Relaxed crystal structures

Sc4OSe5 (C2/m), relaxed in r2SCAN+rVV10:
{"group": "C2/m", "cell": {"a": 12.737, "b": 3.871, "c": 9.929, "beta": 112.86}, "sites": [["O", "2a", 0, 0, 0], ["Sc", "4i", -0.0034, 0, 0.1851], ["Sc", "4i", 0.667, 0, 0.6055], ["Se", "2c", 0, 0, 0.5], ["Se", "4i", 0.6727, 0, 0.3259], ["Se", "4i", 0.3483, 0, 0.1476]]}

Sc2Zr4O2Se9 (C2/m), relaxed in r2SCAN+rVV10:
{"group": "C2/m", "cell": {"a": 12.862, "b": 3.815, "c": 16.3, "beta": 96.95}, "sites": [["O", "4i", 0.4462, 0, 0.1735], ["Zr", "4i", 0.3724, 0, 0.0624], ["Zr", "4i", 0.5135, 0, 0.2859], ["Sc", "4i", 0.2599, 0, 0.4001], ["Se", "2a", 0, 0, 0], ["Se", "4i", 0.7439, 0, 0.0968], ["Se", "4i", 0.1445, 0, 0.2529], ["Se", "4i", 0.8885, 0, 0.3452], ["Se", "4i", 0.6352, 0, 0.4472]]}

Sc2Zr2OSe6 (C2/m), relaxed in r2SCAN+rVV10:
{"group": "C2/m", "cell": {"a": 12.867, "b": 3.814, "c": 10.541, "beta": 90.65}, "sites": [["O", "2a", 0, 0, 0], ["Zr", "4i", 0.9503, 0, 0.1722], ["Sc", "4i", 0.2232, 0, 0.3463], ["Se", "4i", 0.3141, 0, 0.1201], ["Se", "4i", 0.5853, 0, 0.263], ["Se", "4i", 0.8558, 0, 0.4189]]}

Sc2Zr2OSe6 (P-1), relaxed in r2SCAN+rVV10:
{"group": "P-1", "cell": {"a": 6.69, "b": 7.657, "c": 10.637, "alpha": 89.81, "beta": 92.29, "gamma": 107.08}, "sites": [["O", "1a", 0, 0, 0], ["O", "1c", 0, 0.5, 0], ["Zr", "2i", 0.8875, 0.9659, 0.165], ["Zr", "2i", 0.8897, 0.4822, 0.1668], ["Sc", "2i", 0.4456, 0.1193, 0.3407], ["Sc", "2i", 0.0064, 0.2575, 0.4997], ["Se", "2i", 0.6158, 0.1552, 0.122], ["Se", "2i", 0.6175, 0.6519, 0.1314], ["Se", "2i", 0.165, 0.2871, 0.2679], ["Se", "2i", 0.1645, 0.7963, 0.2686], ["Se", "2i", 0.7222, 0.9358, 0.4272], ["Se", "2i", 0.7325, 0.4262, 0.4217]]}

Sc2Ta4O2Se11 (C2/m), relaxed in r2SCAN+rVV10:
{"group": "C2/m", "cell": {"a": 13.205, "b": 3.589, "c": 18.709, "beta": 98.33}, "sites": [["O", "4i", 0.2075, 0, 0.3173], ["Ta", "4i", 0.2463, 0, 0.2246], ["Ta", "4i", 0.18, 0, 0.4139], ["Sc", "4i", 0.6433, 0, 0.0444], ["Se", "2a", 0, 0, 0], ["Se", "4i", 0.2863, 0, 0.0855], ["Se", "4i", 0.6043, 0, 0.1818], ["Se", "4i", 0.8804, 0, 0.25], ["Se", "4i", 0.5455, 0, 0.3995], ["Se", "4i", 0.8266, 0, 0.4428]]}

Sc3Ta3O2Se10 (P-1), relaxed in r2SCAN+rVV10:
{"group": "P-1", "cell": {"a": 6.721, "b": 14.632, "c": 9.3, "alpha": 90.26, "beta": 111.94, "gamma": 74.68}, "sites": [["O", "1a", 0, 0, 0], ["O", "1c", 0, 0.5, 0], ["O", "2i", -0.0172, 0.2508, 0.9919], ["Ta", "2i", 0.0149, 1.0021, 0.2065], ["Ta", "2i", -0.0117, 0.511, 0.1996], ["Ta", "2i", 0.0068, 0.7624, 0.1977], ["Sc", "2i", 0.0251, 0.2458, 0.2152], ["Sc", "2i", 0.663, 0.1608, 0.406], ["Sc", "2i", 0.673, 0.4155, 0.4036], ["Se", "2i", 0.705, 0.1526, 0.133], ["Se", "2i", 0.7128, 0.4148, 0.1331], ["Se", "2i", 0.7145, 0.6637, 0.1448], ["Se", "2i", 0.7132, 0.9109, 0.1422], ["Se", "2i", 0.3325, 0.0752, 0.3006], ["Se", "2i", 0.3428, 0.333, 0.3031], ["Se", "2i", 0.3269, 0.582, 0.3031], ["Se", "2i", 0.3313, 0.8356, 0.3014], ["Se", "1b", 0, 0, 0.5], ["Se", "1g", 0, 0.5, 0.5], ["Se", "2i", -0.0226, 0.2506, 0.4991]]}

Sc2Ta4O2Se11 (P-1), relaxed in r2SCAN+rVV10:
{"group": "P-1", "cell": {"a": 6.876, "b": 3.581, "c": 18.7, "alpha": 89.71, "beta": 98.02, "gamma": 104.69}, "sites": [["O", "2i", 0.4193, 0.2068, 0.317], ["Ta", "2i", 0.4935, 0.2867, 0.224], ["Ta", "2i", 0.3656, 0.132, 0.4133], ["Sc", "2i", 0.2856, 0.6381, 0.0438], ["Se", "1a", 0, 0, 0], ["Se", "2i", 0.5699, 0.2803, 0.0851], ["Se", "2i", 0.2085, 0.5954, 0.1819], ["Se", "2i", 0.7637, 0.8773, 0.2494], ["Se", "2i", 0.0942, 0.5403, 0.3976], ["Se", "2i", 0.6573, 0.8271, 0.4439]]}

Sc2Ta4O2Se11 (P-1), relaxed in PBEsol:
{"group": "P-1", "cell": {"a": 6.858, "b": 3.516, "c": 18.604, "alpha": 89.7, "beta": 98.06, "gamma": 104.52}, "sites": [["O", "2i", 0.4049, 0.199, 0.3168], ["Ta", "2i", 0.4829, 0.2755, 0.2236], ["Ta", "2i", 0.3615, 0.1345, 0.415], ["Sc", "2i", 0.2879, 0.6391, 0.0429], ["Se", "1a", 0, 0, 0], ["Se", "2i", 0.5736, 0.2836, 0.0863], ["Se", "2i", 0.1988, 0.59, 0.1793], ["Se", "2i", 0.7572, 0.8712, 0.2517], ["Se", "2i", 0.0849, 0.5376, 0.4025], ["Se", "2i", 0.6556, 0.8252, 0.4415]]}

ScTa2NSe5 (P-1), relaxed in r2SCAN+rVV10:
{"group": "P-1", "cell": {"a": 6.692, "b": 3.617, "c": 18.841, "alpha": 89.91, "beta": 111.53, "gamma": 105.55}, "sites": [["N", "2i", 0.6845, 0.3482, 0.3448], ["Ta", "2i", 0.6703, 0.3739, 0.2412], ["Ta", "2i", 0.6705, 0.3378, 0.4383], ["Sc", "2i", 0.324, 0.6601, 0.0485], ["Se", "1a", 0, 0, 0], ["Se", "1b", 0, 0, 0.5], ["Se", "2i", 0.6449, 0.3211, 0.0909], ["Se", "2i", 0.3486, 0.6719, 0.1958], ["Se", "2i", 0.9637, 0.986, 0.2633], ["Se", "2i", 0.3701, 0.6872, 0.4113]]}

Sc2Ta4O2Se11 (C2/m), relaxed in r2SCAN+rVV10:
{"group": "C2/m", "cell": {"a": 12.627, "b": 3.524, "c": 20.496, "beta": 102.85}, "sites": [["O", "4i", 0.7868, 0, 0.4616], ["Sc", "4i", 0.209, 0, 0.4394], ["Ta", "4i", 0.5658, 0, 0.2878], ["Ta", "4i", 0.9521, 0, 0.1096], ["Se", "2a", 0, 0, 0], ["Se", "4i", 0.3072, 0, 0.0851], ["Se", "4i", 0.6011, 0, 0.1576], ["Se", "4i", 0.9207, 0, 0.2365], ["Se", "4i", 0.2165, 0, 0.3039], ["Se", "4i", 0.5251, 0, 0.3969]]}

Sc2Ta4O2Se11 (P-3m1), relaxed in r2SCAN+rVV10:
{"group": "P-3m1", "cell": {"a": 3.494, "c": 35.813}, "sites": [["Sc", "2d", "1/3", "2/3", 0.0366], ["O", "2d", "1/3", "2/3", 0.9765], ["Ta", "2d", "1/3", "2/3", 0.8585], ["Ta", "2c", 0, 0, 0.3211], ["Se", "2c", 0, 0, 0.0934], ["Se", "2c", 0, 0, 0.1867], ["Se", "2d", "1/3", "2/3", 0.7251], ["Se", "2d", "1/3", "2/3", 0.6328], ["Se", "2d", "1/3", "2/3", 0.4539], ["Se", "1b", 0, 0, 0.5]]}
